Relaxed structures: Cu2HfSe3

In Cu2HfSe3, every Hf atom was replaced by Ti or Zr. Each began in the structure of Cu2HfSe3, and the atoms and the lattice relaxed within its symmetry.

Cu2HfSe3 (C2/m), relaxed in r2SCAN:
{"group": "C2/m", "cell": {"a": 19.147, "b": 3.856, "c": 6.839, "beta": 96.84}, "sites": [["Cu", "4i", 0.045, 0, 0.1596], ["Cu", "4i", 0.2094, 0.5, 0.4411], ["Hf", "4i", 0.1476, 0.5, 0.0472], ["Se", "4i", 0.0839, 0.5, 0.3547], ["Se", "4i", 0.0848, 0, 0.8325], ["Se", "4i", 0.2459, 0, 0.2152]]}

Cu2TiSe3 (C2/m), relaxed in PBEsol:
{"group": "C2/m", "cell": {"a": 18.446, "b": 3.713, "c": 6.569, "beta": 94.58}, "sites": [["Cu", "4i", 0.0423, 0, 0.163], ["Cu", "4i", 0.21, 0.5, 0.4359], ["Se", "4i", 0.0814, 0.5, 0.3661], ["Se", "4i", 0.0902, 0, 0.8351], ["Se", "4i", 0.2447, 0, 0.2076], ["Ti", "4i", 0.1459, 0.5, 0.0559]]}

Cu2TiSe3 (C2/m), held on the lattice of Cu2HfSe3, relaxed in r2SCAN:
{"group": "C2/m", "cell": {"a": 19.147, "b": 3.856, "c": 6.841, "beta": 96.86}, "sites": [["Cu", "4i", 0.0432, 0, 0.1619], ["Cu", "4i", 0.2122, 0.5, 0.4338], ["Se", "4i", 0.0858, 0.5, 0.3485], ["Se", "4i", 0.0889, 0, 0.8503], ["Se", "4i", 0.2447, 0, 0.2126], ["Ti", "4i", 0.1467, 0.5, 0.0571]]}

Cu2TiSe3 (C2/m), held on the lattice of Cu2HfSe3, relaxed in PBEsol:
{"group": "C2/m", "cell": {"a": 18.924, "b": 3.807, "c": 6.729, "beta": 96.57}, "sites": [["Cu", "4i", 0.0442, 0, 0.1607], ["Cu", "4i", 0.2126, 0.5, 0.4303], ["Se", "4i", 0.0855, 0.5, 0.3535], ["Se", "4i", 0.0881, 0, 0.8422], ["Se", "4i", 0.2451, 0, 0.2093], ["Ti", "4i", 0.1459, 0.5, 0.0537]]}
